Relaxed surfaces of YZr4N5 (Immm)

Miller indices refer to the conventional cell with roughly a = 3.3 Å, b = 4.6 Å, c = 16.4 Å. A slab's termination, or an adsorbate's site, needn't be the most stable one. Unless it was free, the lattice is the bulk crystal's, which may come from another functional.

A (010) slab (20 N, 4 Y and 16 Zr atoms), relaxed in r2SCAN:
40
Lattice="3.2791 0 0 0 16.4043 0 0 0 22.2612" pbc="T T F"
Y 0 0 7.538
N 1.64 1.781 7.629
N 1.64 8.202 7.646
N 1.64 14.624 7.629
N 1.64 4.959 7.684
N 1.64 11.445 7.684
Zr 0 3.349 7.797
Zr 0 6.572 7.834
Zr 0 9.832 7.834
Zr 0 13.056 7.797
N 0 0 9.779
N 0 3.278 9.865
N 0 6.499 9.936
N 0 9.906 9.936
N 0 13.126 9.865
Zr 1.64 1.627 9.976
Zr 1.64 14.777 9.976
Zr 1.64 4.903 10.078
Y 1.64 8.202 10.084
Zr 1.64 11.501 10.078
Y 0 0 12.178
Zr 0 3.299 12.183
Zr 0 13.105 12.183
N 1.64 1.704 12.325
Zr 0 6.575 12.285
Zr 0 9.83 12.285
N 1.64 14.701 12.325
N 1.64 4.924 12.396
N 1.64 11.481 12.396
N 1.64 8.202 12.482
Zr 1.64 1.63 14.427
Zr 1.64 14.774 14.427
Zr 1.64 4.854 14.464
Zr 1.64 11.551 14.464
N 0 0 14.615
N 0 3.243 14.577
N 0 6.422 14.632
N 0 9.983 14.632
N 0 13.162 14.577
Y 1.64 8.202 14.723

A (010) slab with O added as an adsorbate (40 N, 1 O, 8 Y and 32 Zr atoms), relaxed in r2SCAN with the first 40 atoms held:
81
Lattice="6.5581 0 0 0 16.4043 0 0 0 22.2612" pbc="T T F"
Y 0 0 6.288
Y 3.279 0 6.288
N 1.64 1.781 6.379
N 4.919 1.781 6.379
N 1.64 4.959 6.434
N 4.919 4.959 6.434
N 1.64 8.202 6.396
N 4.919 8.202 6.396
N 1.64 11.445 6.434
N 4.919 11.445 6.434
N 1.64 14.624 6.379
N 4.919 14.624 6.379
Zr 0 3.349 6.547
Zr 3.279 3.349 6.547
Zr 0 13.056 6.547
Zr 3.279 13.056 6.547
Zr 0 6.572 6.584
Zr 3.279 6.572 6.584
Zr 0 9.832 6.584
Zr 3.279 9.832 6.584
N 0 0 8.529
N 3.279 0 8.529
N 0 3.278 8.615
N 3.279 3.278 8.615
N 0 13.126 8.615
N 3.279 13.126 8.615
Zr 1.64 1.627 8.726
Zr 4.919 1.627 8.726
N 0 6.499 8.686
N 3.279 6.499 8.686
N 0 9.906 8.686
N 3.279 9.906 8.686
Zr 1.64 14.777 8.726
Zr 4.919 14.777 8.726
Zr 1.64 4.903 8.828
Zr 4.919 4.903 8.828
Y 1.64 8.202 8.834
Y 4.919 8.202 8.834
Zr 1.64 11.501 8.828
Zr 4.919 11.501 8.828
Y 0.001 0 10.922
Y 3.28 0 10.922
Zr 0.001 3.295 10.921
Zr 3.28 3.293 10.925
Zr 0 13.109 10.921
Zr 3.279 13.112 10.924
N 1.64 1.7 11.076
N 4.92 1.7 11.076
N 1.634 4.915 11.139
N 4.926 4.915 11.138
Zr 0.001 6.614 11.088
Zr 3.28 6.6 11.077
Zr 3.279 9.805 11.077
Zr 6.557 9.792 11.087
N 1.634 11.489 11.138
N 4.925 11.489 11.138
N 1.64 14.704 11.076
N 4.919 14.705 11.076
N 1.64 8.202 11.264
N 4.919 8.202 11.264
Zr 1.641 1.613 13.176
Zr 4.92 1.613 13.176
Zr 1.641 4.84 13.211
Zr 4.92 4.839 13.21
N 3.281 6.277 13.226
N 3.279 10.126 13.226
Zr 1.639 11.565 13.21
Zr 4.919 11.565 13.21
Zr 1.64 14.79 13.175
Zr 4.919 14.79 13.176
N 0.001 3.22 13.307
N 3.28 3.225 13.319
N 0.001 13.184 13.305
N 3.279 13.178 13.318
N 0.001 0 13.357
N 3.28 0 13.359
N 0.001 6.371 13.413
N 0 10.033 13.417
Y 1.734 8.204 13.777
Y 4.826 8.203 13.777
O 3.28 8.201 15.167

A (010) slab with O added as an adsorbate (40 N, 1 O, 8 Y and 32 Zr atoms), relaxed in r2SCAN with the first 40 atoms held:
81
Lattice="6.5581 0 0 0 16.4043 0 0 0 22.2612" pbc="T T F"
Y 0 0 6.288
Y 3.279 0 6.288
N 1.64 1.781 6.379
N 4.919 1.781 6.379
N 1.64 4.959 6.434
N 4.919 4.959 6.434
N 1.64 8.202 6.396
N 4.919 8.202 6.396
N 1.64 11.445 6.434
N 4.919 11.445 6.434
N 1.64 14.624 6.379
N 4.919 14.624 6.379
Zr 0 3.349 6.547
Zr 3.279 3.349 6.547
Zr 0 13.056 6.547
Zr 3.279 13.056 6.547
Zr 0 6.572 6.584
Zr 3.279 6.572 6.584
Zr 0 9.832 6.584
Zr 3.279 9.832 6.584
N 0 0 8.529
N 3.279 0 8.529
N 0 3.278 8.615
N 3.279 3.278 8.615
N 0 13.126 8.615
N 3.279 13.126 8.615
Zr 1.64 1.627 8.726
Zr 4.919 1.627 8.726
N 0 6.499 8.686
N 3.279 6.499 8.686
N 0 9.906 8.686
N 3.279 9.906 8.686
Zr 1.64 14.777 8.726
Zr 4.919 14.777 8.726
Zr 1.64 4.903 8.828
Zr 4.919 4.903 8.828
Y 1.64 8.202 8.834
Y 4.919 8.202 8.834
Zr 1.64 11.501 8.828
Zr 4.919 11.501 8.828
Y 0.021 0.027 10.947
Y 3.258 0.027 10.947
Zr 0.028 3.298 10.933
Zr 3.251 3.298 10.933
Zr 3.281 13.116 10.938
Zr 6.557 13.116 10.938
Zr 0.001 9.819 11.041
Zr 3.278 9.819 11.041
N 1.64 1.723 11.135
N 4.919 1.708 11.053
N 4.919 4.93 11.122
Zr 0.031 6.537 11.052
Zr 3.248 6.537 11.052
N 1.64 11.487 11.15
N 4.919 11.482 11.149
N 1.64 14.707 11.105
N 4.919 14.716 11.091
N 1.64 4.912 11.216
N 1.64 8.19 11.244
N 4.919 8.184 11.238
N 3.426 3.245 13.112
N 6.411 3.245 13.112
Zr 4.919 1.646 13.152
Zr 4.919 4.853 13.19
Zr 1.64 11.545 13.218
Zr 4.919 11.549 13.216
Zr 1.64 14.787 13.208
Zr 4.919 14.78 13.19
N 3.28 13.163 13.329
N 6.557 13.163 13.329
N 0.008 0.017 13.389
N 3.271 0.017 13.389
N 0.008 6.389 13.408
N 3.271 6.389 13.408
N 0 9.974 13.382
N 3.279 9.974 13.382
Zr 1.64 1.734 13.476
Zr 1.64 4.717 13.485
Y 1.64 8.167 13.487
Y 4.919 8.19 13.475
O 1.64 3.188 14.883

A (010) slab with O added as an adsorbate (40 N, 1 O, 8 Y and 32 Zr atoms), relaxed in r2SCAN with the first 40 atoms held:
81
Lattice="6.5581 0 0 0 16.4043 0 0 0 22.2612" pbc="T T F"
Y 0 0 6.288
Y 3.279 0 6.288
N 1.64 1.781 6.379
N 4.919 1.781 6.379
N 1.64 4.959 6.434
N 4.919 4.959 6.434
N 1.64 8.202 6.396
N 4.919 8.202 6.396
N 1.64 11.445 6.434
N 4.919 11.445 6.434
N 1.64 14.624 6.379
N 4.919 14.624 6.379
Zr 0 3.349 6.547
Zr 3.279 3.349 6.547
Zr 0 13.056 6.547
Zr 3.279 13.056 6.547
Zr 0 6.572 6.584
Zr 3.279 6.572 6.584
Zr 0 9.832 6.584
Zr 3.279 9.832 6.584
N 0 0 8.529
N 3.279 0 8.529
N 0 3.278 8.615
N 3.279 3.278 8.615
N 0 13.126 8.615
N 3.279 13.126 8.615
Zr 1.64 1.627 8.726
Zr 4.919 1.627 8.726
N 0 6.499 8.686
N 3.279 6.499 8.686
N 0 9.906 8.686
N 3.279 9.906 8.686
Zr 1.64 14.777 8.726
Zr 4.919 14.777 8.726
Zr 1.64 4.903 8.828
Zr 4.919 4.903 8.828
Y 1.64 8.202 8.834
Y 4.919 8.202 8.834
Zr 1.64 11.501 8.828
Zr 4.919 11.501 8.828
Zr 0.022 3.266 10.946
Zr 3.257 3.266 10.946
Zr 3.281 13.115 10.932
Zr 6.556 13.115 10.932
Y 0.026 0.031 10.957
Y 3.253 0.031 10.957
N 1.64 1.741 10.994
Zr 3.28 6.559 11.036
Zr 6.557 6.559 11.036
Zr 3.28 9.824 11.032
Zr 6.557 9.824 11.032
N 4.919 1.702 11.112
N 1.64 11.485 11.144
N 4.919 11.482 11.148
N 1.64 14.704 11.106
N 4.919 14.708 11.097
N 1.64 4.902 11.156
N 4.919 4.914 11.158
N 1.64 8.193 11.23
N 4.919 8.196 11.233
Zr 4.919 1.624 13.219
Zr 1.64 4.828 13.229
Zr 4.919 4.851 13.224
Zr 1.64 11.536 13.213
Zr 4.919 11.544 13.215
Zr 1.64 14.752 13.206
Zr 4.919 14.781 13.2
N 3.307 3.257 13.278
N 6.531 3.257 13.279
N 0.004 13.142 13.321
N 3.276 13.142 13.321
N 0.004 6.414 13.376
N 3.276 6.414 13.376
N 0.001 9.975 13.376
N 3.279 9.975 13.376
N 3.317 16.353 13.355
N 6.521 16.354 13.356
Y 1.64 8.186 13.47
Y 4.919 8.196 13.471
Zr 1.64 1.595 13.774
O 1.649 1.711 15.551
